Relaxed surfaces of Zn3Ga4N6 (Pnnm)

Miller indices refer to the conventional cell with roughly a = 5.2 Å, b = 20.5 Å, c = 3.2 Å. A slab's termination, or an adsorbate's site, needn't be the most stable one. Unless it was free, the lattice is the bulk crystal's, which may come from another functional.

A (031) slab (32 Ga, 48 N and 24 Zn atoms), relaxed in r2SCAN:
104
Lattice="5.2805 0 0 0 22.0646 0 0 0 24.5186" pbc="T T F"
N 2 6.751 7.22
N 0.641 17.783 7.22
Zn 0.234 6.383 7.387
Zn 2.406 17.416 7.387
N 1.832 0.323 7.535
N 1.806 3.514 7.541
N 0.808 11.355 7.535
N 0.834 14.547 7.541
Ga 5.28 3.441 7.722
Ga 2.641 14.473 7.722
Ga 0.06 0.29 7.904
Zn 2.649 8.281 7.862
Ga 2.58 11.322 7.904
Zn 5.272 19.313 7.862
Ga 2.548 5.143 8.16
N 4.446 5.093 8.172
N 3.474 16.125 8.172
Ga 0.092 16.175 8.16
Ga 2.472 1.926 8.334
Ga 0.169 12.958 8.334
N 4.442 1.895 8.441
N 3.478 12.927 8.441
N 3.382 9.767 8.643
N 4.539 20.799 8.643
Zn 0.039 10.051 8.704
Zn 2.602 21.083 8.704
Zn 0.023 4.969 10.015
Zn 2.617 16.002 10.015
N 1.952 5.226 10.114
N 0.689 16.258 10.114
N 1.832 1.997 10.306
N 0.809 13.03 10.306
Ga 5.143 1.975 10.356
Ga 2.778 13.008 10.356
N 0.815 9.847 10.492
Ga 2.727 9.818 10.524
N 1.826 20.879 10.492
Ga 5.194 20.85 10.524
Zn 2.635 6.755 10.818
Zn 0.006 17.787 10.818
Ga 2.544 3.632 11.099
N 4.464 3.632 11.108
Ga 0.097 14.665 11.099
N 3.457 14.665 11.108
N 4.465 0.425 11.33
Ga 2.479 0.458 11.318
Ga 0.161 11.49 11.318
N 3.456 11.457 11.33
N 3.353 8.269 11.537
N 4.568 19.302 11.537
Zn 0.009 8.536 11.647
Zn 2.631 19.569 11.647
Zn 5.271 3.446 12.871
Zn 2.649 14.478 12.871
N 1.928 3.713 12.982
N 0.712 14.745 12.982
N 1.824 0.525 13.189
Ga 5.119 0.492 13.201
Ga 2.801 11.525 13.201
N 0.816 11.558 13.189
N 0.817 8.35 13.41
Ga 2.737 8.35 13.42
N 1.824 19.382 13.41
Ga 5.184 19.382 13.42
Zn 2.646 5.227 13.701
Zn 5.275 16.259 13.701
N 4.466 2.136 14.027
Ga 2.553 2.164 13.994
Ga 0.087 13.197 13.994
N 3.455 13.168 14.027
Ga 0.138 10.007 14.163
N 3.449 9.985 14.213
Ga 2.503 21.039 14.163
N 4.472 21.017 14.213
N 3.329 6.756 14.405
N 4.592 17.788 14.405
Zn 5.257 7.013 14.504
Zn 2.663 18.045 14.504
Zn 5.242 1.931 15.815
Zn 2.679 12.964 15.815
N 1.899 2.216 15.876
N 0.741 13.248 15.876
N 0.838 10.088 16.078
N 1.802 21.12 16.078
Ga 2.809 10.056 16.184
Ga 5.112 21.089 16.184
N 0.834 6.889 16.347
N 1.806 17.922 16.347
Ga 2.733 6.839 16.359
Ga 5.188 17.872 16.359
Ga 2.7 0.66 16.615
Ga 5.22 11.692 16.615
Zn 2.632 3.701 16.657
Zn 0.008 14.733 16.657
Ga 0.001 8.542 16.797
Ga 2.639 19.574 16.797
N 4.472 0.627 16.984
N 3.474 8.468 16.978
N 3.449 11.659 16.984
N 4.446 19.5 16.978
Zn 5.046 5.599 17.132
Zn 2.874 16.631 17.132
N 3.281 5.232 17.299
N 4.64 16.264 17.299

A (021) slab (32 Ga, 48 N and 24 Zn atoms), relaxed in r2SCAN:
104
Lattice="5.2805 0 0 0 20.8297 0 0 0 26.1975" pbc="T T F"
N 0.809 12.152 6.9
N 2.005 7.442 7.249
Ga 2.597 12.205 7.261
Zn 0.241 7.092 7.463
Zn 2.638 9.064 7.635
N 3.472 13.781 7.693
Ga 0.02 13.591 7.768
N 1.818 4.275 8.012
Ga 0.011 4.222 8.2
N 3.345 10.662 8.162
Zn 0.01 10.918 8.197
N 1.846 1.112 8.442
N 4.457 5.92 8.418
Ga 2.559 5.974 8.398
Ga 0.074 1.125 8.811
N 0.629 17.307 8.806
Ga 2.486 2.809 9.015
Zn 2.404 17.006 9.048
N 4.457 2.789 9.124
Zn 5.261 18.923 9.194
Ga 2.779 14.12 9.437
N 0.8 14.172 9.458
N 4.552 20.515 9.754
Zn 2.615 20.809 9.778
N 0.792 11.019 9.997
Ga 2.71 10.982 10.03
Ga 0.059 15.903 10.01
N 3.446 15.856 10.046
Zn 0.038 6.05 10.26
N 1.967 6.325 10.323
Ga 0.132 12.733 10.668
N 3.43 12.701 10.674
Zn 2.632 7.958 10.763
N 1.849 3.15 10.959
Ga 5.159 3.129 11.01
N 3.331 9.574 11.243
Zn 5.269 9.87 11.324
Ga 2.562 4.881 11.518
N 4.482 4.875 11.528
N 1.843 0.017 11.578
Ga 5.212 20.814 11.612
Zn 2.612 15.876 11.822
N 0.68 16.161 11.893
N 4.482 1.722 12.184
Ga 2.496 1.759 12.169
Zn 0.007 17.796 12.344
N 0.792 13.038 12.49
Ga 2.772 12.995 12.491
N 4.589 19.413 12.824
Zn 2.651 19.703 12.898
N 0.792 9.91 13.083
Ga 2.703 9.882 13.09
N 3.432 14.723 13.115
Ga 0.063 14.751 13.108
Zn 0.011 4.93 13.3
N 1.949 5.221 13.373
Ga 0.132 11.638 13.706
N 3.432 11.595 13.707
Zn 2.647 6.837 13.853
Ga 5.137 2.044 14.029
N 1.842 2.082 14.013
N 3.321 8.472 14.305
Zn 5.253 8.758 14.376
Ga 2.571 3.819 14.585
N 4.484 3.787 14.62
N 1.842 19.759 14.67
Ga 5.202 19.752 14.68
Zn 2.629 14.763 14.874
N 0.691 15.059 14.954
Ga 2.519 0.675 15.187
N 4.489 0.654 15.239
Zn 5.272 16.675 15.435
N 0.79 11.932 15.523
Ga 2.772 11.901 15.529
N 4.608 18.308 15.875
Zn 2.678 18.583 15.937
Ga 2.699 8.73 16.188
N 0.806 8.777 16.152
N 3.433 13.614 16.201
Ga 0.07 13.652 16.168
Zn 5.256 3.824 16.42
N 1.912 4.118 16.443
N 3.441 10.461 16.739
Ga 0.138 10.513 16.761
Zn 2.62 5.71 17.003
N 1.816 1.014 17.073
Zn 5.045 7.627 17.149
Ga 5.126 0.994 17.183
Ga 2.714 2.679 17.387
N 3.27 7.326 17.392
N 4.486 2.691 17.755
N 1.816 18.713 17.78
Ga 5.199 18.659 17.8
Zn 2.65 13.715 18.001
N 0.705 13.972 18.035
Ga 2.652 20.411 17.998
N 4.458 20.359 18.186
Ga 2.661 11.042 18.43
N 0.832 10.852 18.504
Zn 5.279 15.57 18.563
Zn 2.881 17.541 18.734
Ga 5.237 12.428 18.937
N 4.645 17.191 18.949
N 3.449 12.481 19.297
